Relaxed surfaces of FeMnAl (I4mm)

Miller indices refer to the conventional cell with roughly a = 3.1 Å, c = 8.5 Å. A slab's termination, or an adsorbate's site, needn't be the most stable one. Unless it was free, the lattice is the bulk crystal's, which may come from another functional.

A (001) slab (4 Al, 4 Fe and 4 Mn atoms, net moment 23.5 μB), relaxed in r2SCAN with the first 6 atoms held:
12
Lattice="3.054 0 0 0 3.054 0 0 0 29.8367" pbc="T T F"
Al 1.527 1.527 11.411
Fe 0 0 12.762
Mn 1.527 1.527 14.154
Al 0 0 15.682
Fe 1.527 1.527 17.033
Mn 0 0 18.426
Al 0 0 7.272
Fe 1.527 1.527 8.495
Mn 0 0 9.904
Al 1.527 1.527 19.92
Fe 0 0 21.263
Mn 1.527 1.527 22.716

A (103) slab (6 Al, 6 Fe and 6 Mn atoms, net moment 35.6 μB), relaxed in r2SCAN with the first 6 atoms held:
18
Lattice="3.054 0 0 -1.527 6.2633 0 0 0 24.7694" pbc="T T F"
Fe 0 3.592 11.328
Mn 1.527 5.658 11.305
Al 1.527 1.554 11.381
Fe 0 1.358 13.411
Mn 1.527 3.424 13.388
Al 0 5.583 13.464
Mn 0 3.336 7.039
Al 1.527 5.525 7.118
Fe 1.527 1.225 7.388
Fe 0 5.801 9.201
Mn 0 1.562 9.294
Al 1.527 3.732 9.289
Mn 1.527 1.137 15.443
Al 0 3.287 15.49
Fe 1.527 5.315 15.571
Fe 1.527 3.01 17.484
Al 0 1.031 17.567
Mn 0 5.072 17.669

A (101) slab (5 Al, 5 Fe and 5 Mn atoms, net moment 29.7 μB), relaxed in r2SCAN with the first 5 atoms held:
15
Lattice="3.054 0 0 -1.527 4.5359 0 0 0 27.6898" pbc="T T F"
Mn 0 4.305 11.922
Fe 1.527 2.48 12.892
Al 0 0.694 13.875
Mn 0 3.277 14.798
Fe 1.527 1.451 15.767
Fe 1.527 4.349 7.529
Al 0 2.453 8.065
Mn 1.527 0.753 9.179
Fe 1.527 3.486 9.932
Al 0 1.752 11.024
Al 1.527 4.203 16.789
Mn 0 2.217 17.616
Fe 1.527 0.49 18.71
Al 1.527 3.179 19.506
Mn 0 1.235 20.601

A (105) slab (8 Al, 8 Fe and 8 Mn atoms, net moment 47.5 μB), relaxed in r2SCAN with the first 9 atoms held:
24
Lattice="3.054 0 0 -1.527 8.7486 0 0 0 25.6202" pbc="T T F"
Fe 0 6.836 10.555
Mn 0 0.1 11.025
Al 1.527 2.178 11.613
Fe 0 4.17 12.046
Mn 1.527 6.183 12.516
Al 0 8.262 13.104
Fe 0 1.505 13.537
Mn 1.527 3.518 14.007
Al 0 5.596 14.595
Al 0 1.402 7.279
Fe 1.527 3.353 7.669
Mn 0 5.438 7.942
Al 1.527 7.534 8.599
Fe 1.527 0.725 9.107
Mn 0 2.735 9.597
Al 1.527 4.827 10.081
Fe 1.527 7.531 15.125
Mn 1.527 0.797 15.458
Al 0 2.837 15.976
Fe 1.527 4.794 16.5
Mn 0 6.802 17.126
Al 0 0.252 17.503
Fe 1.527 2.214 17.856
Mn 0 4.195 18.487

A (102) slab (10 Al, 10 Fe and 10 Mn atoms, net moment 59.7 μB), relaxed in r2SCAN with the first 12 atoms held:
30
Lattice="3.054 0 0 0 10.5014 0 0 0 26.2693" pbc="T T F"
Fe 1.527 2.586 10.866
Al 0 0.599 11.323
Mn 1.527 8.97 11.676
Fe 0 6.949 12.109
Al 1.527 4.962 12.565
Mn 0 2.831 12.919
Fe 1.527 0.81 13.351
Al 0 9.324 13.807
Mn 1.527 7.193 14.161
Fe 0 5.172 14.593
Al 1.527 3.185 15.049
Mn 0 1.054 15.403
Fe 0 10.046 7.49
Al 1.527 8.065 7.646
Mn 0 5.895 7.922
Fe 1.527 3.938 8.731
Al 0 1.982 8.805
Mn 1.527 0.018 9.31
Fe 0 8.612 9.646
Al 1.527 6.645 10.071
Mn 0 4.581 10.541
Fe 1.527 9.557 15.954
Al 0 7.543 16.249
Mn 1.527 5.413 16.602
Fe 0 3.403 17.133
Al 1.527 1.412 17.468
Mn 0 9.704 18.071
Fe 1.527 7.64 18.255
Al 0 5.71 18.719
Mn 1.527 3.577 19.181
